Relaxed crystal structures

GdAl2 (P63/mmc), relaxed in PBE:
{"group": "P6_3/mmc", "cell": {"a": 5.576, "c": 9.23}, "sites": [["Gd", "4f", "1/3", "2/3", 0.0679], ["Al", "2a", 0, 0, 0], ["Al", "6h", 0.8296, 0.6592, 0.25]]}

GdAl2 (P63/mmc), relaxed in r2SCAN:
{"group": "P6_3/mmc", "cell": {"a": 5.565, "c": 9.18}, "sites": [["Gd", "4f", "1/3", "2/3", 0.0677], ["Al", "2a", 0, 0, 0], ["Al", "6h", 0.8299, 0.6598, 0.25]]}

GdIr2 (P63/mmc), relaxed in PBE:
{"group": "P6_3/mmc", "cell": {"a": 5.381, "c": 8.756}, "sites": [["Gd", "4f", "1/3", "2/3", 0.068], ["Ir", "2a", 0, 0, 0], ["Ir", "6h", 0.8303, 0.6606, 0.25]]}

GdIr2 (P63/mmc), relaxed in r2SCAN:
{"group": "P6_3/mmc", "cell": {"a": 5.352, "c": 8.711}, "sites": [["Gd", "4f", "1/3", "2/3", 0.0684], ["Ir", "2a", 0, 0, 0], ["Ir", "6h", 0.8303, 0.6606, 0.25]]}

Gd2Os3Ir (P63/mmc), relaxed in r2SCAN:
{"group": "P6_3/mmc", "cell": {"a": 5.255, "c": 9.085}, "sites": [["Gd", "4f", "1/3", "2/3", 0.0688], ["Ir", "2a", 0, 0, 0], ["Os", "6h", 0.8293, 0.6586, 0.25]]}

Gd2RuAl3 (P63/mmc), relaxed in PBE:
{"group": "P6_3/mmc", "cell": {"a": 5.554, "c": 8.817}, "sites": [["Gd", "4f", "1/3", "2/3", 0.0531], ["Ru", "2a", 0, 0, 0], ["Al", "6h", 0.8385, 0.677, 0.25]]}

Gd2ZnAl3 (P63/mmc), relaxed in PBE:
{"group": "P6_3/mmc", "cell": {"a": 5.616, "c": 8.941}, "sites": [["Gd", "4f", "1/3", "2/3", 0.0717], ["Zn", "2a", 0, 0, 0], ["Al", "6h", 0.8295, 0.659, 0.25]]}

Gd2RhAl3 (P63/mmc), relaxed in PBE:
{"group": "P6_3/mmc", "cell": {"a": 5.591, "c": 8.717}, "sites": [["Gd", "4f", "1/3", "2/3", 0.056], ["Rh", "2a", 0, 0, 0], ["Al", "6h", 0.8376, 0.6752, 0.25]]}

Gd2CoAl3 (P63/mmc), relaxed in r2SCAN:
{"group": "P6_3/mmc", "cell": {"a": 5.532, "c": 8.68}, "sites": [["Gd", "4f", "1/3", "2/3", 0.0563], ["Co", "2a", 0, 0, 0], ["Al", "6h", 0.8387, 0.6774, 0.25]]}
